Orthorhombic RbAsCl4 from first principles

RbAsCl4 was modelled from CsScI4 (Cmmm; itself a randomly generated crystal) by replacing Sc by As, then replacing I by Cl, then replacing Cs by Rb.

Structure relaxed by r2SCAN in the program VASP. Also run on that structure: the hybrid HSE06 (VASP). Relaxed separately: PBEsol (GPAW) and the machine-learned potential PET-OMAD-S.

Computing times, on virtual CPUs of a shared Intel Xeon server
Method | k-points | One run
r2SCAN (VASP) | 4×4×7 | not given
r2SCAN (GPAW) | 4×4×7 | 62 s on 4 CPUs
PBEsol (GPAW) | 4×4×7 | 52 s on 2 CPUs
TPSS (VASP) | 4×4×7 | not given
HSE06 (VASP) | 2×2×4 | not given
PET-OMAD-S | n/a | under 1 s on 1 CPU
One run is the wall time to compute the 6-atom cell from scratch, at fixed geometry with those k-points, plus any analysis of its bands, orbitals and charges, which differs between methods.

A machine-learned potential finds that this structure, once disturbed, distorts and gains at least 92 meV per atom.

data_RbAsCl4
_symmetry_space_group_name_H-M 'Cmmm'
_symmetry_Int_Tables_number 65
_cell_length_a 9.881
_cell_length_b 10.059
_cell_length_c 3.882
_cell_angle_alpha 90
_cell_angle_beta 90
_cell_angle_gamma 90
loop_
_atom_site_label
_atom_site_fract_x
_atom_site_fract_y
_atom_site_fract_z
As1 0 0.5 0
Cl1 0.2543 0 0
Cl2 0 0.3315 0.5
Rb1 0 0 0.5

As has 6 Cl at 2.43 to 2.58 Å.

Property | Method and value
Band gap (eV) | r2SCAN gives 2.23, HSE06 gives 2.83, PBEsol gives 1.97
Formation energy (eV/atom) | r2SCAN gives −1.159, PBEsol gives −1.094, PET-OMAD-S gives −1.064
Volume per atom (Å³) | r2SCAN gives 32.15, PBEsol gives 31.47, PET-OMAD-S gives 31.79
Harmonic-mean hole mass (m_e) | r2SCAN gives 2.03, PBEsol gives 1.81
Highest TO phonon at Γ (cm⁻¹) | PBEsol gives 275, PET-OMAD-S gives 274

In r2SCAN the gap is indirect; the valence edge is mainly Cl p; the conduction edge is mainly As p. Local-orbital LDA in the program SIESTA disagrees on the volume per atom, giving 28.78 Å³.

At 0 K, PBEsol finds it unstable, with imaginary vibration at the zone centre (down to 127i cm⁻¹).